Relaxed point defects in KSr7Ir4Ta4O24 (R3)

Each is one defect in a periodic cell, named by the atoms that it adds and removes. Nearby atoms may have rearranged, and its site needn't be the most stable one. Unless it was free, the lattice is the bulk crystal's, which may come from another functional.

One O vacancy (Ir8K2O47Sr14Ta8, net moment 1.1 μB), relaxed in r2SCAN:
79
Lattice="5.6423 -3.2576 9.1349 -5.6423 -3.2576 9.1349 0 0 -27.4048" pbc="T T T"
O 0.241 -1.6 -22.726
O -1.207 -2.28 -20.495
Ir 2.58 -1.787 -19.621
Ir -2.817 -1.626 -19.412
O 1.177 -1.007 -18.425
K 5.592 -3.24 -18.281
O -2.623 -3.265 -18.23
Ta -0.011 -0.013 -17.129
O -0.168 -1.673 -16.103
O 1.547 -3.94 -15.96
O -4.073 -3.953 -15.932
Ir -0.006 -3.261 -14.854
O -1.57 -2.594 -13.751
Sr 2.757 -4.829 -13.713
O 4.101 -2.587 -13.721
O 1.354 -2.314 -13.696
O 0.147 -4.87 -13.633
Ta -2.816 -1.635 -12.582
Ta 2.785 -1.626 -12.579
O -3.086 -3.366 -11.577
O -1.443 -5.64 -11.502
O 2.641 -3.262 -11.465
Sr -0.041 -3.306 -11.375
O -1.361 -1.094 -11.372
Ir -0.001 -0.002 -10.277
O 1.308 -4.145 -9.169
O -1.478 -3.761 -9.094
O 4.085 -3.839 -9.096
Sr -2.811 -1.639 -9.127
O 0.207 -1.601 -9.065
Sr 2.789 -1.637 -9.125
Ta -0.007 -3.283 -8.01
O -4.095 -2.668 -6.951
Sr -2.791 -4.884 -6.917
O -0.193 -4.86 -6.859
Sr 2.803 -4.882 -6.874
Sr 0.008 -0.038 -6.875
O 1.527 -2.637 -6.836
O -1.26 -2.296 -6.808
Ir 0.004 -6.512 -5.707
Ir -2.818 -1.63 -5.71
O 1.309 -5.442 -4.601
K -5.629 -3.258 -4.564
Sr 0.002 -3.243 -4.602
O 1.282 -0.928 -4.604
O -2.614 -3.266 -4.53
O 2.944 -3.239 -4.464
Ta -0.008 -0.016 -3.423
O -0.171 -1.664 -2.379
Sr -0.038 -6.468 -2.315
O -1.337 -4.268 -2.307
Sr -2.801 -1.684 -2.303
Sr 2.783 -1.665 -2.265
O -4.076 -3.956 -2.224
O 1.538 -4.004 -2.229
Ir -0.005 -3.271 -1.152
O 0.186 -4.903 0.025
O -1.562 -2.576 -0.047
O 4.092 -2.578 -0.035
O 1.35 -2.311 0.008
Ta -2.823 -1.633 1.124
Ta 2.792 -1.626 1.125
O -2.993 -3.261 2.226
Sr 0.002 -3.25 2.209
O 2.631 -3.26 2.239
O -1.261 -5.544 2.273
O -1.36 -1.021 2.287
Ir -2.805 -4.885 3.431
O 4.178 -3.892 4.529
O 1.388 -4.078 4.65
O -1.478 -3.811 4.591
Ta -0.043 -3.263 5.676
O -4.144 -2.628 6.796
O -0.095 -4.781 6.894
O 2.797 -3.3 9.069
O 1.297 -5.545 9.182
Sr -0.031 -3.302 9.186
O -1.313 -4.301 11.391
Sr -2.788 -4.903 13.635
